Relaxed structures: amorphous SiO2/HfO2 with an oxide layer of 75% Nd and 25% Hg

Each slab has the added oxide between SiO2 below and HfO2 above. Learned potentials melted, quenched and relaxed it. DFT then relaxed only its middle, for up to 12 steps.

A slab (Hf24Hg2Nd6O107Si24), relaxed in r2SCAN:
163
Lattice="10.5 0 0 0 10.5 0 0 0 30" pbc="T T F"
O 2.317 4.683 5.491
O 4.77 3.497 5.685
O 10.159 4.002 5.654
O 4.715 6.122 5.762
O 7.372 3.883 6.043
Si 3.841 4.795 6.084
O 1.594 2.268 6.265
Si 1.159 3.825 6.28
O 6.919 7.622 6.296
O 6.469 1.469 6.517
O 2.811 0.039 6.637
Si 6.066 3.047 6.568
Si 8.874 3.632 6.605
O 8.157 9.908 6.638
Si 5.41 7.195 6.772
O 4.389 8.449 6.84
O 8.982 2.022 6.899
O 9.612 7.793 7.052
Si 7.846 0.887 7.194
Si 8.081 8.376 7.179
Si 2.26 1.358 7.414
Si 3.17 9.232 7.531
O 3.602 4.779 7.683
O 1.856 8.238 7.697
O 1.033 4.197 7.867
O 8.996 4.578 7.928
O 5.712 3.369 8.14
O 3.384 2.216 8.226
Si 0.318 7.854 8.173
O 5.585 6.609 8.287
O 1.217 0.791 8.517
Si 4.162 3.597 8.625
O 7.567 8.204 8.739
O 7.768 0.681 8.78
Si 10.361 4.846 8.781
O 0.245 6.421 8.946
O 3.718 9.927 8.907
O 10.392 9.069 9.149
Si 6.631 7.039 9.463
Si 0.635 10.385 9.693
O 7.478 5.737 9.95
Si 7.345 1.509 10.181
O 7.823 3.074 10.236
O 4.117 3.698 10.221
O 0.014 4.234 10.246
O 5.74 1.559 10.44
Si 3.369 10.165 10.467
O 10.283 0.837 10.622
O 1.804 9.661 10.643
O 5.785 7.556 10.73
O 3.262 1.225 10.789
Si 4.436 2.312 11.04
Si 7.575 4.503 11.017
O 7.911 0.677 11.463
O 4.176 9.367 11.584
Si 10.437 4.825 11.772
Si 9.446 0.483 11.984
O 6.291 4.463 12.001
O 8.826 4.798 12.036
O 0.565 6.275 11.961
Si 5.032 8.045 12.094
O 9.806 9.523 12.534
O 4.348 2.664 12.587
O 3.734 7.101 12.569
Nd 1.182 8.23 12.606
O 0.701 3.828 12.779
O 9.795 1.629 13.062
O 6.058 8.383 13.248
O 1.959 1.673 13.516
Hg 3.647 5.346 13.603
Si 0.534 2.486 13.691
Si 3.49 2.141 13.886
Hg 6.864 4.33 13.934
O 4.32 0.985 14.567
O 3.364 3.61 14.678
O 1.401 8.443 14.923
Nd 7.525 8.911 14.872
O 9.437 7.605 14.977
O 0.235 2.8 15.216
Si 10.444 8.649 15.718
O 7.598 4.169 15.751
O 9.784 10.097 15.784
O 7.008 6.949 15.943
O 2.251 5.767 15.999
Hf 2.431 7.601 16.55
O 4.289 8.138 16.459
Nd 4.199 0.188 16.667
Hf 2.905 3.992 16.832
O 4.847 4.629 16.836
Nd 9.036 5.877 16.753
O 2.719 1.998 16.874
Nd 0.421 1.467 17.019
O 6.522 9.495 17.079
O 0.222 7.904 17.191
O 1.938 9.813 17.184
O 5.922 1.78 17.417
Hf 6.423 3.647 17.404
Hf 6.04 7.645 17.499
O 0.962 3.923 17.788
O 8.364 4.097 18.119
O 7.948 7.207 18.375
O 9.007 0.752 18.612
O 2.339 7.45 18.622
O 3.254 4.15 18.875
Hf 1.133 9.083 18.884
O 4.345 10.163 19.023
Nd 6.625 0.502 19.232
O 5.149 7.096 19.286
O 1.2 0.588 19.448
O 6.177 4.014 19.459
Hf 1.187 4.239 19.704
O 10.1 5.523 19.849
Hf 8.438 4.089 20.09
O 10.061 9.006 20.065
O 10.273 2.855 20.166
Hf 3.53 7.375 20.224
Hf 8.598 7.566 20.211
Hf 3.203 0.658 20.257
Hf 9.751 0.914 20.342
O 4.888 1.828 20.33
Hf 4.427 3.716 20.369
O 7.873 2.108 20.715
O 2.443 2.551 20.749
O 2.471 9.165 20.675
O 7.467 9.155 20.691
O 2.56 5.692 20.76
O 7.649 5.825 20.822
O 3.671 0.512 22.368
O 8.922 0.505 22.376
O 3.669 4.014 22.372
O 8.92 4.011 22.375
O 3.664 7.521 22.37
O 8.916 7.51 22.374
O 1.145 0.513 22.563
O 6.396 0.512 22.569
O 1.143 4.014 22.564
O 6.396 4.012 22.569
O 1.14 7.515 22.564
O 6.391 7.513 22.566
Hf 2.261 2.263 22.853
Hf 7.511 2.261 22.862
Hf 2.258 5.766 22.855
Hf 7.508 5.764 22.86
Hf 2.26 9.264 22.852
Hf 7.509 9.262 22.859
Hf 4.924 0.511 23.953
Hf 10.179 0.509 23.955
Hf 4.924 4.011 23.956
Hf 10.176 4.011 23.957
Hf 4.921 7.514 23.954
Hf 10.174 7.512 23.956
O 3.632 2.265 24.325
O 8.885 2.264 24.331
O 3.629 5.768 24.325
O 8.882 5.764 24.33
O 3.631 9.268 24.326
O 8.882 9.261 24.332
O 0.825 2.261 24.377
O 6.073 2.261 24.382
O 0.823 5.763 24.379
O 6.069 5.763 24.382
O 0.825 9.263 24.379
O 6.072 9.26 24.382

A slab (Hf24Hg2Nd6O107Si24), relaxed in r2SCAN:
163
Lattice="10.5 0 0 0 10.5 0 0 0 29" pbc="T T F"
O 1.498 8.148 5.049
O 4.139 8.991 5.178
O 9.318 9.075 5.151
O 6.758 9.815 5.418
O 3.448 6.298 5.468
Si 2.994 7.885 5.652
Si 0.307 8.926 5.84
O 0.81 10.486 5.943
Si 5.265 9.789 6.104
Si 8.231 9.89 6.077
O 5.073 0.924 6.279
O 8.931 0.849 6.468
O 4.364 3.748 6.509
O 0.397 2.699 6.721
Si 3.603 5.219 6.729
Si 0.012 1.104 6.831
Si 4.455 2.186 7.116
O 2.082 4.79 7.16
O 2.952 1.601 7.314
O 2.825 8.132 7.259
O 10.45 8.149 7.258
O 5.263 8.869 7.482
O 8.076 9.159 7.51
Si 1.056 3.74 7.83
O 4.382 6.175 7.837
O 8.307 6.559 7.929
Si 4.171 7.804 8.118
Si 9.045 8.014 8.088
O 0.596 0.721 8.329
O 5.297 2.321 8.515
Si 2.056 1.378 8.647
O 6.665 4.502 8.63
O 10.365 4.466 8.636
O 1.821 2.942 9.036
Si 7.577 5.765 9.193
Si 6.112 3.232 9.542
O 3.872 8.272 9.591
O 9.132 8.271 9.67
O 2.711 0.55 9.854
O 8.888 0.339 9.98
O 6.576 6.724 10.112
Si 10.058 4.401 10.226
O 7.283 2.401 10.295
O 8.663 5.24 10.307
O 9.837 2.828 10.46
Si 8.441 9.402 10.627
Si 8.692 1.747 10.723
O 5.069 3.559 10.727
O 6.876 9.451 10.939
O 2.627 6.479 11.002
Si 3.308 7.911 11.026
O 0.651 4.899 11.315
Si 2.533 0.26 11.45
Si 6.073 6.955 11.642
O 2.354 9.07 11.65
O 1.082 0.836 11.915
O 4.708 7.93 11.887
O 9.231 9.085 12.017
Si 2.001 5.411 12.084
O 3.836 0.665 12.245
Si 4.764 4.117 12.211
O 5.487 5.572 12.22
O 8.915 1.402 12.309
O 3.137 4.258 12.331
O 7.029 7.554 12.812
Nd 5.658 9.952 12.818
Si 10.397 1.129 12.976
O 5.421 3.346 13.486
O 1.807 6.177 13.48
Si 8.959 9.257 13.6
O 0.236 2.399 13.858
O 10.222 10.314 13.939
O 7.632 10.007 14.098
Nd 1.333 8.389 14.168
O 9.502 7.945 14.358
Hg 6.248 6.822 14.619
O 2.429 10.171 14.781
O 0.14 4.548 15.189
O 5.122 9.567 15.264
Si 10.473 2.947 15.361
Hg 5.761 4.011 15.357
O 4.325 6.379 15.482
Nd 2.404 5.19 15.885
O 8.977 2.539 15.962
Nd 9.376 6.255 15.963
O 5.001 1.799 16.126
O 1.2 7.121 16.144
Hf 3.617 0.184 16.177
Nd 6.894 0.368 16.172
O 1.21 2.45 16.277
O 7.453 7.575 16.524
O 5.737 4.242 17.31
Nd 4.939 7.81 17.273
O 2.849 9.231 17.592
O 8.098 5.003 17.743
O 3.051 1.359 17.848
O 5.104 10.313 17.801
Hf 8.578 3.023 17.946
O 2.995 3.859 17.912
O 10.417 9.29 17.887
O 10.448 4.066 17.992
O 3.157 6.539 18.027
O 7.513 9.761 17.996
Hf 4.787 2.568 18.108
O 9.938 6.878 18.08
Hf 1.359 7.833 18.171
O 6.886 1.878 18.291
Hf 1.325 2.516 18.35
Hf 8.16 7.88 18.5
O 9.853 1.583 18.577
O 6.266 7.011 18.887
Hf 6.796 5.181 19.384
Hf 3.245 10.411 19.429
Hf 6.361 0.06 19.504
Hf 2.994 5.151 19.504
Hf 10.043 5.345 19.549
Hf 10.315 10.356 19.507
O 1.519 1.036 19.743
O 1.313 6.361 19.671
O 4.783 1.369 19.812
O 4.933 4.179 19.781
O 8.424 3.783 19.941
O 1.546 9.04 19.928
O 1.489 3.817 20
O 8.39 6.425 20.01
O 4.904 9.178 19.999
O 8.542 9.258 20.053
O 3.202 5.033 21.63
O 6.684 5.036 21.632
O 10.202 5.037 21.627
O 3.186 10.281 21.627
O 6.705 10.283 21.632
O 10.201 10.288 21.632
O 3.195 2.504 21.813
O 6.69 2.51 21.819
O 10.196 2.514 21.829
O 3.199 7.756 21.821
O 6.702 7.76 21.829
O 10.201 7.76 21.819
Hf 1.448 3.627 22.11
Hf 4.941 3.63 22.114
Hf 8.443 3.625 22.112
Hf 1.449 8.878 22.113
Hf 4.948 8.871 22.111
Hf 8.452 8.879 22.118
Hf 3.193 1.041 23.208
Hf 6.693 1.044 23.21
Hf 10.197 1.042 23.216
Hf 3.198 6.29 23.214
Hf 6.697 6.289 23.216
Hf 10.2 6.294 23.21
O 1.45 2.192 23.639
O 4.94 2.19 23.639
O 8.439 2.191 23.638
O 1.45 5 23.582
O 4.943 4.998 23.593
O 8.446 5 23.578
O 1.448 7.442 23.64
O 4.947 7.44 23.641
O 8.453 7.44 23.642
O 1.444 10.25 23.588
O 4.943 10.25 23.574
O 8.45 10.251 23.59

A slab (Hf24Hg2Nd6O107Si24), relaxed in r2SCAN:
163
Lattice="10.5 0 0 0 10.5 0 0 0 29" pbc="T T F"
O 9.98 6.447 5.086
O 8.835 9.25 5.107
O 1.002 4.284 5.432
O 8.344 1.584 5.513
Si 9.176 7.733 5.724
O 3.7 4.014 5.849
O 8.813 4.104 5.827
O 4.013 0.08 5.888
Si 10.143 5.045 5.926
O 7.734 7.048 5.917
O 5.351 8.254 5.88
Si 8.335 0.041 6.036
O 2.123 1.965 5.953
O 6.27 3.27 6.098
Si 7.845 2.907 6.349
Si 2.203 3.553 6.258
O 1.362 9.98 6.311
O 6.756 10.362 6.375
Si 2.582 0.539 6.54
O 5.545 5.747 6.468
Si 5.262 9.753 6.504
Si 6.294 7.138 6.597
Si 5.084 4.227 6.666
O 10.095 8.07 7.021
O 9.394 0.018 7.291
Si 0.196 9.522 7.377
O 10.331 5.324 7.529
O 1.98 3.914 7.846
O 7.871 2.614 7.964
O 2.798 0.661 8.139
O 6.611 7.559 8.145
O 4.989 9.603 8.091
O 4.756 4.007 8.235
Si 0.583 4.335 8.575
O 10.26 2.956 8.748
O 0.914 9.46 8.825
Si 5.952 8.684 9.104
Si 8.773 2.592 9.29
Si 3.708 4.24 9.404
Si 2.176 10.417 9.5
O 7.313 9.375 9.694
O 8.674 1.077 9.795
Hg 0.607 7.522 9.812
O 0.838 5.085 9.944
O 3.389 5.591 10.055
O 3.53 2.904 10.208
O 5.131 7.974 10.25
O 1.655 1.164 10.448
O 8.296 3.649 10.387
O 2.84 9.366 10.441
Si 7.686 0.132 10.63
O 6.231 0.795 10.957
Si 2.706 2.044 11.328
O 0.485 7.662 11.848
Si 5.199 7.825 11.883
Si 8.692 3.649 12.004
O 8.526 10.3 11.99
O 3.792 1.103 12.057
O 9.649 2.294 12.14
Si 5.265 0.438 12.229
Nd 2.034 5.734 12.157
O 6.633 7.28 12.286
O 2.034 3.008 12.411
O 9.303 5.047 12.386
O 3.817 7.184 12.442
O 4.954 9.381 12.431
O 7.338 3.206 12.804
Nd 2.275 9.194 12.849
Si 9.44 0.874 12.93
Nd 8.801 7.268 12.887
O 0.262 0.12 13.407
O 6.02 0.949 13.537
O 3.108 4.738 13.868
Si 7.073 2.125 13.985
Si 2.255 3.378 14.091
O 8.477 1.264 14.22
O 1.838 7.299 14.248
O 0.753 3.673 14.552
O 9.916 6.581 14.939
O 8.046 8.432 14.897
O 2.577 9.9 14.935
O 3.026 2.288 14.953
O 6.401 2.778 15.238
O 5.036 8.484 15.416
Nd 3.996 6.27 15.48
Si 0.861 7.107 15.57
O 6.434 5.974 15.687
Nd 0.621 0.293 15.929
Hf 6.717 9.556 15.981
O 8.584 4.579 16.075
Hf 8.191 6.779 16.184
O 5.099 0.394 16.337
O 1.454 5.779 16.322
Hf 0.017 4.3 16.374
O 0.594 8.473 16.402
O 4.549 4.313 16.51
Hf 3.647 9.446 16.52
Hf 4.196 2.245 16.641
Hf 6.613 4.176 16.686
O 0.099 2.356 16.799
O 7.542 0.39 17.123
O 2.745 0.743 17.278
O 3.242 7.548 17.278
O 7.121 8.1 17.368
O 9.521 6.565 17.733
O 5.966 2.556 17.797
O 10.218 0.164 18.072
O 3.295 2.854 18.406
O 7.281 4.954 18.439
O 10.306 4.086 18.501
Hf 10.161 1.995 18.801
O 4.746 9.213 18.794
Hf 6.738 1.004 18.895
Nd 10.145 8.651 19.08
Hf 8.977 5.377 19.21
O 2.005 9.545 19.178
Hf 2.989 0.854 19.306
Hg 4.07 4.568 19.292
Hf 3.008 7.843 19.272
Hf 6.45 8.204 19.346
O 7.569 9.739 19.5
O 8.32 1.917 19.653
O 4.72 6.638 19.793
O 1.283 6.996 19.809
O 4.87 1.212 19.874
O 1.271 1.671 19.888
O 8.232 7.118 19.918
O 2.998 3.033 21.499
O 6.503 3.038 21.501
O 10 3.035 21.495
O 3.013 8.287 21.506
O 6.509 8.289 21.511
O 10.004 8.284 21.508
O 3.004 0.511 21.696
O 6.505 0.514 21.703
O 10.005 0.51 21.69
O 3.004 5.764 21.694
O 6.504 5.765 21.701
O 10.005 5.763 21.694
Hf 1.253 1.629 21.98
Hf 4.753 1.629 21.987
Hf 8.256 1.629 21.984
Hf 1.255 6.88 21.989
Hf 4.756 6.881 21.993
Hf 8.256 6.883 21.994
Hf 3.001 4.294 23.08
Hf 6.503 4.294 23.085
Hf 10.002 4.293 23.078
Hf 3.006 9.545 23.088
Hf 6.506 9.547 23.092
Hf 10.007 9.547 23.086
O 1.251 3.004 23.449
O 1.253 0.197 23.512
O 4.753 0.197 23.516
O 8.259 0.198 23.513
O 4.752 3.004 23.454
O 8.253 3.005 23.453
O 1.253 5.443 23.509
O 4.75 5.443 23.516
O 8.255 5.444 23.514
O 1.258 8.255 23.458
O 4.756 8.257 23.462
O 8.256 8.256 23.466

A slab (Hf24Hg2Nd6O107Si24), relaxed in r2SCAN:
163
Lattice="10.5 0 0 0 10.5 0 0 0 29" pbc="T T F"
O 6.786 10.088 5.078
O 1.712 0.873 5.206
O 9.535 0.22 5.283
O 4.285 0.281 5.271
O 4.627 8.132 5.337
O 7.779 2.079 5.637
O 3.583 2.873 5.63
O 4.343 5.45 5.585
O 2.183 6.984 5.653
Si 5.308 9.598 5.689
Si 8.001 0.454 5.816
Si 3.167 1.306 5.839
Si 0.483 0.132 6.018
Si 3.774 6.914 6.049
O 9.868 6.897 5.962
O 8.024 4.979 6.229
O 0.832 9.074 6.291
Si 4.42 4.039 6.413
Si 0.841 7.464 6.441
Si 7.532 3.424 6.561
O 5.934 3.531 6.619
Si 8.569 6.41 6.852
O 7.524 7.674 7.094
O 5.565 9.463 7.286
O 7.997 10.326 7.345
O 3.092 1.121 7.444
O 0.487 0.898 7.465
O 3.866 6.94 7.693
Si 7.041 9.083 7.847
O 8.294 2.97 7.913
O 3.903 4.361 7.927
O 1.005 6.893 7.965
Si 1.804 0.98 8.409
O 9.058 6.115 8.362
O 10.498 4.274 8.756
Si 3.947 5.738 8.8
Si 0.089 5.904 8.884
O 2.154 10.025 9.061
Si 9.029 3.635 9.202
O 5.492 5.781 9.342
O 6.882 9.195 9.472
O 1.442 1.896 9.684
O 7.948 4.606 9.913
O 2.897 5.379 9.981
O 2.67 7.74 10.214
Si 2.819 9.312 10.327
O 9.474 2.592 10.357
Si 6.487 5.111 10.448
O 0.467 6.195 10.441
O 9.967 8.763 10.354
O 4.392 9.628 10.515
O 5.992 1.11 10.636
Si 5.967 9.983 10.603
Si 0.339 1.922 10.885
Si 2.048 6.417 10.927
O 5.849 3.749 11.007
Si 0.239 9.492 11.534
O 10.314 0.567 11.585
Si 5.404 2.335 11.562
O 3.78 2.453 11.572
O 6.71 6.227 11.555
O 1.913 9.707 11.634
Nd 8.418 7.7 11.719
O 6.623 9.356 11.973
O 1.117 2.656 12.135
O 2.194 6.394 12.488
Si 2.658 2.528 12.756
O 10.362 8.734 12.914
O 5.98 2.14 13.08
Hg 5.115 9.033 13.325
O 3.032 1.253 13.673
O 8.505 6.405 13.665
O 2.586 3.776 13.795
Si 7.155 2.006 14.245
O 8.302 3.125 14.177
Hg 6.682 5.642 14.159
O 7.779 0.504 14.266
O 3.574 8.63 14.43
Nd 1.516 10.033 14.383
Nd 0.056 3.369 14.745
Nd 2.867 6.397 14.681
O 4.894 5.021 14.871
O 9.737 9.634 15.265
Nd 4.054 2.892 15.361
Nd 9.668 7.338 15.373
O 0.856 5.346 15.538
Si 8.266 10.135 15.549
O 1.113 1.571 15.556
O 6.218 1.995 15.579
O 1.382 8.189 15.673
O 7.341 8.798 15.725
O 8.162 0.386 17.039
O 0.045 3.354 17.264
O 2.635 3.37 17.258
O 7.944 6.685 17.325
O 5.38 6.778 17.337
O 5.265 3.442 17.418
O 2.671 6.648 17.351
O 2.714 10.375 17.354
O 7.782 3.453 17.459
O 0.104 6.904 17.517
O 0.229 10.308 17.543
O 5.591 10.329 17.461
Hf 1.25 1.567 17.617
Hf 1.209 5.111 17.64
Hf 6.47 8.455 17.599
Hf 6.518 1.701 17.68
Hf 1.338 8.612 17.709
Hf 6.506 5.094 17.829
Hf 9.176 3.354 18.907
Hf 3.916 6.807 18.917
Hf 4.011 10.343 18.888
Hf 9.232 10.392 18.92
Hf 3.848 3.361 18.957
Hf 9.178 6.867 18.966
O 5.027 1.637 19.113
O 10.29 1.65 19.131
O 10.264 5.079 19.131
O 5.017 8.541 19.104
O 10.269 8.614 19.23
O 7.747 8.674 19.173
O 7.756 1.558 19.342
O 2.506 1.657 19.332
O 5.05 5.104 19.253
O 2.539 8.547 19.349
O 2.476 5.041 19.36
O 7.735 5.145 19.421
O 3.632 3.355 21.039
O 8.883 3.352 21.035
O 3.633 6.854 21.038
O 8.882 6.85 21.036
O 3.632 10.352 21.038
O 8.881 10.35 21.036
O 1.104 3.352 21.235
O 6.354 3.351 21.233
O 1.104 6.853 21.233
O 6.353 6.851 21.231
O 1.104 10.353 21.234
O 6.353 10.351 21.232
Hf 2.216 1.603 21.522
Hf 7.466 1.601 21.518
Hf 2.217 5.104 21.522
Hf 7.467 5.101 21.518
Hf 2.218 8.603 21.521
Hf 7.466 8.602 21.519
Hf 4.881 3.351 22.623
Hf 10.129 3.351 22.622
Hf 4.88 6.851 22.622
Hf 10.129 6.85 22.622
Hf 4.88 10.35 22.623
Hf 10.13 10.35 22.623
O 0.775 1.601 23.046
O 3.583 1.604 22.996
O 6.025 1.601 23.044
O 8.832 1.604 22.994
O 0.773 5.101 23.044
O 3.583 5.108 22.998
O 6.025 5.1 23.044
O 8.833 5.103 22.994
O 0.775 8.602 23.046
O 3.583 8.604 22.997
O 6.026 8.6 23.042
O 8.832 8.602 22.994

A slab (Hf24Hg2Nd6O107Si24), relaxed in r2SCAN:
163
Lattice="10.5 0 0 0 10.5 0 0 0 29" pbc="T T F"
O 10.209 9.089 5.236
O 7.659 10.104 5.226
O 9.969 1.146 5.323
O 5.818 1.536 5.341
O 5.078 9.391 5.301
O 4.571 6.675 5.417
O 2.568 8.235 5.436
O 1.618 2.688 5.586
Si 6.171 0 5.802
O 4.926 4.071 5.787
O 2.42 5.132 5.827
Si 9.177 10.267 5.756
Si 4.148 8.184 5.89
O 7.561 3.459 5.975
Si 1.2 8.951 5.95
O 1.77 10.483 5.962
Si 0.911 1.338 6.092
Si 6.017 2.934 6.18
Si 4.015 5.354 6.205
Si 1.333 4.062 6.421
O 10.188 4.301 6.428
Si 8.727 3.839 7.065
O 0.701 8.116 7.254
O 6.209 0.022 7.432
O 9.097 10.41 7.396
O 4.386 8.223 7.513
O 0.667 1.459 7.692
O 5.759 2.565 7.751
O 4.184 5.686 7.814
O 1.819 3.884 7.942
O 8.077 5.046 7.926
O 8.884 2.545 8.038
Si 9.695 1.157 8.282
Si 5.887 1.155 8.542
Si 4.749 7.035 8.573
O 6.361 6.863 8.783
Si 0.97 7.788 8.789
O 1.178 6.213 8.915
O 4.45 0.723 9.2
Si 7.415 5.664 9.24
Si 1.427 4.668 9.267
O 10.131 8.245 9.624
O 2.083 8.65 9.612
O 9.653 0.746 9.821
O 6.731 1.69 9.848
O 5.005 8.763 10.031
O 0.162 4.026 10.057
O 7.054 4.385 10.13
O 4.318 6.396 10.092
O 8.52 6.367 10.158
O 2.616 4.46 10.269
Si 4.463 10.288 10.489
O 4.847 3.521 10.575
O 7.701 8.847 10.591
Si 4.066 4.931 10.726
Si 8.967 7.807 10.657
Si 6.407 3.048 10.79
Si 6.206 8.845 11.207
Si 1.962 9.127 11.191
O 3.084 10.334 11.31
Si 9.978 0.611 11.384
Si 0.147 3.597 11.619
O 0.642 9.986 11.63
O 5.678 10.388 11.585
O 0.36 1.984 11.78
O 9.407 7.704 12.212
O 6.757 2.843 12.335
O 2.281 8.016 12.274
O 9.41 4.189 12.404
O 3.931 5.166 12.358
O 8.833 0.425 12.452
O 1.393 4.277 12.474
O 6.084 8.014 12.555
Si 2.884 4.23 13.168
O 3.316 2.65 13.287
Nd 10.47 6.162 13.508
Nd 8.063 9.081 13.822
Nd 1.516 1.005 13.881
Nd 3.969 8.208 13.977
Nd 8.3 2.895 14.068
O 2.649 4.886 14.585
O 10.35 2.157 14.736
O 9.071 4.942 14.947
O 1.693 7.328 14.893
O 0.17 10.037 14.865
O 8.103 0.484 15.135
Hg 4.284 2.277 15.116
O 9.345 7.569 15.102
O 3.294 10.318 15.078
O 6.027 8.801 15.184
O 4.176 6.93 15.922
Hf 0.483 8.54 16.068
Hf 2.414 5.928 16.309
Hg 6.478 0.641 16.353
Hf 9.848 0.993 16.404
Hf 8.956 6.065 16.543
O 1.494 1.386 16.708
O 8.332 2.383 16.72
O 0.469 6.439 16.975
Hf 5.543 7.967 16.952
Hf 3.082 0.067 17.143
O 4.788 1.76 17.064
O 1.971 4.1 17.079
O 7.381 7.231 17.117
O 1.931 9.066 17.314
O 9.651 9.588 17.29
O 7.814 4.745 17.54
O 4.844 9.674 17.721
O 2.7 6.381 18.316
O 10.075 1.631 18.444
Hf 1.345 2.799 18.362
Hf 8.433 3.045 18.589
O 5.33 6.569 18.598
O 10.201 4.118 18.761
O 9.293 6.689 18.78
O 2.98 1.414 18.961
O 4.601 3.936 18.982
Hf 7.3 6.158 19.048
Hf 0.705 5.998 19.089
O 6.866 1.566 19.243
Hf 4.939 2.096 19.241
Nd 9.461 8.933 19.453
Hf 3.921 5.619 19.624
O 2.013 4.425 19.825
O 1.072 7.807 19.848
O 7.233 4.306 19.867
O 7.324 7.99 19.867
O 0.258 2.585 21.399
O 5.509 2.587 21.403
O 0.263 6.088 21.402
O 5.512 6.085 21.402
O 0.261 9.589 21.402
O 5.512 9.588 21.404
O 2.787 2.587 21.601
O 8.037 2.586 21.599
O 2.79 6.085 21.6
O 8.04 6.086 21.597
O 2.789 9.587 21.6
O 8.038 9.586 21.606
Hf 1.676 0.835 21.885
Hf 6.926 0.836 21.889
Hf 1.676 4.336 21.886
Hf 6.925 4.336 21.886
Hf 1.678 7.836 21.886
Hf 6.927 7.836 21.887
Hf 4.261 2.586 22.99
Hf 9.513 2.585 22.986
Hf 4.264 6.084 22.989
Hf 9.512 6.085 22.987
Hf 4.263 9.586 22.989
Hf 9.516 9.585 22.99
O 0.311 0.837 23.359
O 3.118 0.836 23.412
O 5.559 0.838 23.361
O 8.37 0.838 23.414
O 0.308 4.335 23.357
O 3.117 4.337 23.415
O 5.559 4.335 23.359
O 8.368 4.336 23.41
O 0.31 7.837 23.358
O 3.119 7.837 23.411
O 5.56 7.834 23.36
O 8.369 7.833 23.413

A slab (Hf24Hg2Nd6O107Si24), relaxed in r2SCAN:
163
Lattice="10.5 0 0 0 10.5 0 0 0 30" pbc="T T F"
O 7.376 3.233 5.29
O 6.539 0.26 5.698
Si 7.037 1.801 6.075
O 9.09 5.178 6.19
O 6.461 5.6 6.244
Si 7.638 4.477 6.33
O 8.537 1.467 6.602
O 4.227 7.091 6.703
O 10.352 9.984 6.659
O 5.668 2.308 6.814
O 6.605 8.215 6.762
O 0.634 2.072 6.883
O 10.481 7.232 6.918
Si 6.073 9.755 6.914
Si 5.798 6.813 7.073
O 4.453 9.65 7.051
Si 9.944 0.983 7.189
O 2.06 8.692 7.185
O 3.15 3.108 7.28
O 0.946 4.693 7.291
Si 10.15 5.696 7.315
Si 0.469 8.68 7.435
Si 3.575 8.362 7.521
Si 1.544 3.213 7.621
O 7.687 3.846 7.828
Si 4.573 2.698 7.94
O 6.627 10.364 8.33
O 5.784 6.479 8.68
O 9.738 0.863 8.79
O 9.519 5.755 8.808
O 4.537 1.378 8.896
O 5.279 3.87 8.855
O 0.088 8.867 9.017
O 3.736 7.984 9.11
O 1.504 2.949 9.208
Si 6.876 3.673 9.213
Si 5.978 0.838 9.462
O 7.072 2.091 9.624
Si 10.452 10.323 9.798
Si 4.665 6.868 9.86
O 1.398 0.471 10.135
O 7.689 4.51 10.318
Si 8.963 5.568 10.291
Si 1.858 2.004 10.527
O 3.701 5.698 10.517
O 5.62 0.367 10.955
O 3.398 1.898 10.956
O 8.48 6.953 10.961
O 5.434 7.526 11.123
O 9.414 10.416 11.053
O 10.126 4.911 11.187
O 1.042 2.543 11.806
Si 4.732 1.551 11.851
O 5.817 2.702 12.01
Si 3.214 5.364 12.072
Nd 8.003 2.359 12.15
O 1.738 6.073 12.323
O 0.769 9.249 12.449
O 2.986 3.859 12.593
Si 0.253 5.422 12.606
Si 8.431 7.261 12.563
Si 9.82 9.846 12.555
Si 5.401 7.253 12.746
O 8.597 8.818 12.902
O 4.43 5.955 12.979
O 6.964 6.785 13.13
O 4.223 0.926 13.197
O 7.982 4.141 13.197
O 9.702 6.491 13.229
Si 1.697 3.071 13.347
Nd 2.805 9.755 13.478
O 9.562 0.653 13.567
O 0.411 4.152 13.605
O 4.84 8.455 13.611
O 1.483 1.496 13.974
Si 0.206 0.851 14.804
Hf 7.176 4.974 14.812
O 2.283 3.656 15.117
O 0.602 9.87 15.233
Hg 4.24 3.52 15.607
O 3.13 9.673 15.643
O 6.276 3.415 15.761
O 8.752 5.052 15.794
O 6.251 6.541 15.765
O 10.249 1.77 15.999
Nd 5.141 8.645 16.1
Hg 8.68 8.797 16.227
O 7.037 9.999 16.161
Nd 0.224 4.079 16.389
O 3.169 7.328 16.73
O 10.349 7.676 16.746
Hf 1.663 8.736 16.714
Nd 6.907 1.487 17.53
O 8.945 2.653 18.004
Nd 6.932 6.133 17.966
O 1.614 2.494 18.149
O 4.816 2.485 18.063
O 1.612 10.293 18.142
O 4.751 10.381 18.101
O 8.877 0.016 18.242
O 1.396 5.212 18.213
O 4.848 5.125 18.301
O 8.992 5.158 18.375
Hf 10.377 1.37 18.541
O 5.336 7.773 18.487
Hf 3.306 1.366 18.624
Hf 3.462 6.605 18.641
O 1.584 7.712 18.567
Hf 10.27 6.692 18.826
O 8.38 7.739 18.783
O 6.88 2.711 19.644
Hf 5.133 3.811 19.794
Hf 8.595 3.824 19.824
Hf 5.01 9.309 19.779
Hf 1.605 3.962 19.855
Hf 8.722 9.361 19.862
Hf 1.625 9.162 19.968
O 3.326 2.746 20.103
O 10.386 2.764 20.072
O 3.404 8.065 20.114
O 6.845 10.132 20.228
O 3.322 0.095 20.287
O 10.463 0.127 20.279
O 6.854 5.172 20.265
O 3.234 5.309 20.303
O 10.372 8.115 20.271
O 10.465 5.342 20.39
O 1.615 4.117 21.988
O 5.109 4.118 21.986
O 8.612 4.123 21.982
O 1.609 9.369 21.984
O 5.118 9.37 21.982
O 8.608 9.371 21.985
O 1.611 1.393 22.184
O 5.114 1.394 22.178
O 8.612 1.399 22.169
O 1.614 6.643 22.18
O 5.112 6.645 22.176
O 8.611 6.646 22.177
Hf 3.361 0.281 22.467
Hf 6.864 0.278 22.467
Hf 10.359 0.281 22.468
Hf 3.363 5.529 22.472
Hf 6.861 5.53 22.467
Hf 10.362 5.532 22.467
Hf 1.612 2.866 23.572
Hf 5.114 2.863 23.569
Hf 8.612 2.865 23.563
Hf 1.612 8.115 23.567
Hf 5.113 8.115 23.567
Hf 8.611 8.115 23.568
O 3.361 4.157 23.946
O 6.86 4.155 23.937
O 10.36 4.158 23.939
O 3.362 9.408 23.936
O 6.861 9.407 23.943
O 10.357 9.408 23.94
O 3.364 1.716 23.995
O 6.866 1.714 23.992
O 10.357 1.717 23.995
O 3.364 6.967 23.995
O 6.861 6.964 23.994
O 10.362 6.967 23.993
